Relaxed structures: P4mm BaTiO3(110) on Cm AlGa3N4(010) [wurtzite (11-20)]

5 cells of BaTiO3(110) on 2 of AlGa3N4(010), with [1-10] along [001]; the film is strained by +1.8% and −2.6% in the plane and +0.6% along its normal. The learned potential PET-MAD placed the film on the substrate, for up to three pairs of terminations. DFT then relaxed up to 6 Å on each side of the interface, with the rest of the substrate held and the rest of the film rigid, and the same atoms of each slab alone.

The strained slab of P4mm BaTiO3(110) alone (35 Ba, 105 O and 35 Ti atoms), relaxed in r2SCAN+rVV10:
175
Lattice="5.4754 0 0 0.0019 20.5485 0 0 0 33.6" pbc="T T F"
O 2.674 1.462 7.179
O 5.379 5.565 7.17
O 2.689 9.671 7.169
O 2.664 13.787 7.167
O 2.655 17.902 7.166
Ba 4.003 11.674 8.139
Ba 3.987 15.788 8.133
Ba 3.988 19.9 8.134
Ba 3.999 3.469 8.164
Ba 4.048 7.56 8.167
Ti 1.467 1.349 8.444
O 1.281 3.538 8.395
Ti 1.093 5.438 8.447
O 1.299 7.654 8.394
Ti 1.497 9.541 8.442
O 1.193 11.78 8.37
Ti 1.467 13.661 8.439
O 1.185 15.893 8.368
Ti 1.46 17.779 8.439
O 1.175 20.005 8.37
O 5.216 1.518 9.604
O 2.822 5.585 9.581
O 5.247 9.661 9.595
O 5.237 13.814 9.614
O 5.231 17.919 9.617
O 2.55 1.414 9.885
O 0.01 5.555 9.888
O 2.582 9.697 9.875
O 2.569 13.773 9.862
O 2.564 17.885 9.861
Ti 4.092 1.289 11.126
O 3.996 3.579 11.127
Ti 4.004 5.402 11.143
O 4.036 7.683 11.121
Ti 4.113 9.514 11.124
O 4.042 11.79 11.115
Ti 4.109 13.624 11.124
O 4.023 15.9 11.12
Ti 4.104 17.73 11.125
O 4.034 20.012 11.12
Ba 1.273 3.429 11.173
Ba 1.314 7.544 11.17
Ba 1.306 11.657 11.171
Ba 1.297 15.762 11.167
Ba 1.295 19.867 11.169
O 5.399 1.461 12.507
O 2.633 5.569 12.522
O 5.41 9.676 12.506
O 5.4 13.788 12.512
O 5.396 17.892 12.513
O 2.66 1.455 12.597
O 5.37 5.562 12.584
O 2.667 9.674 12.595
O 2.658 13.781 12.59
O 2.655 17.897 12.59
Ti 1.354 1.3 13.963
Ba 4.048 3.426 13.967
O 1.271 3.573 13.973
Ti 1.355 5.41 13.963
Ba 4.049 7.536 13.967
O 1.272 7.683 13.973
Ti 1.355 9.52 13.963
Ba 4.049 11.646 13.967
O 1.272 11.793 13.973
Ti 1.355 13.63 13.963
Ba 4.05 15.755 13.967
O 1.272 15.902 13.973
Ti 1.356 17.739 13.963
Ba 4.05 19.865 13.967
O 1.273 20.012 13.973
O 2.636 1.459 15.38
O 5.372 1.459 15.399
O 2.636 5.569 15.38
O 5.373 5.568 15.399
O 2.636 9.679 15.38
O 5.373 9.678 15.399
O 2.637 13.789 15.38
O 5.373 13.788 15.399
O 2.637 17.898 15.38
O 5.374 17.897 15.399
Ti 4.092 1.3 16.792
Ba 1.311 3.426 16.796
O 4.009 3.573 16.801
Ti 4.092 5.41 16.792
Ba 1.311 7.536 16.796
O 4.01 7.683 16.801
Ti 4.093 9.52 16.792
Ba 1.311 11.646 16.796
O 4.01 11.793 16.801
Ti 4.093 13.63 16.792
Ba 1.312 15.755 16.796
O 4.01 15.902 16.801
Ti 4.093 17.739 16.792
Ba 1.312 19.865 16.796
O 4.011 20.012 16.801
O 2.635 1.459 18.228
O 5.373 1.459 18.209
O 2.635 5.568 18.228
O 5.374 5.569 18.209
O 2.635 9.678 18.228
O 5.374 9.679 18.209
O 2.636 13.788 18.228
O 5.374 13.789 18.209
O 2.636 17.897 18.228
O 5.375 17.898 18.209
Ti 1.354 1.3 19.62
Ba 4.048 3.426 19.624
O 1.271 3.573 19.63
Ti 1.355 5.41 19.62
Ba 4.049 7.536 19.624
O 1.272 7.683 19.63
Ti 1.355 9.52 19.62
Ba 4.049 11.646 19.624
O 1.272 11.793 19.63
Ti 1.355 13.63 19.62
Ba 4.05 15.755 19.624
O 1.272 15.902 19.63
Ti 1.356 17.739 19.62
Ba 4.05 19.865 19.624
O 1.273 20.012 19.63
O 2.636 1.459 21.037
O 2.636 5.569 21.037
O 2.636 9.679 21.037
O 2.637 13.789 21.037
O 2.637 17.898 21.037
O 5.372 1.459 21.056
O 5.373 5.568 21.056
O 5.373 9.678 21.056
O 5.373 13.788 21.056
O 5.374 17.897 21.056
Ba 1.295 3.428 22.422
Ba 1.295 7.537 22.422
Ba 1.296 11.647 22.422
Ba 1.296 15.757 22.422
Ba 1.296 19.866 22.422
Ti 4.1 1.294 22.471
O 4.024 3.573 22.474
Ti 4.1 5.404 22.471
O 4.024 7.683 22.474
Ti 4.101 9.514 22.471
O 4.025 11.793 22.474
Ti 4.101 13.623 22.471
O 4.025 15.903 22.474
Ti 4.101 17.733 22.471
O 4.025 20.012 22.474
O 2.568 1.444 23.749
O 2.568 5.554 23.749
O 2.569 9.664 23.749
O 2.569 13.773 23.749
O 2.569 17.883 23.749
O 5.231 1.487 23.974
O 5.231 5.597 23.974
O 5.232 9.706 23.974
O 5.232 13.816 23.974
O 5.232 17.926 23.974
Ti 1.452 1.326 25.157
O 1.167 3.558 25.238
Ti 1.452 5.436 25.157
O 1.167 7.668 25.238
Ti 1.452 9.545 25.157
O 1.167 11.778 25.238
Ti 1.453 13.655 25.157
O 1.168 15.887 25.238
Ti 1.453 17.765 25.157
O 1.168 19.997 25.238
Ba 3.977 3.449 25.469
Ba 3.977 7.559 25.469
Ba 3.977 11.668 25.469
Ba 3.978 15.778 25.469
Ba 3.978 19.888 25.469
O 2.634 1.459 26.446
O 2.635 5.569 26.446
O 2.635 9.678 26.446
O 2.635 13.788 26.446
O 2.636 17.898 26.446
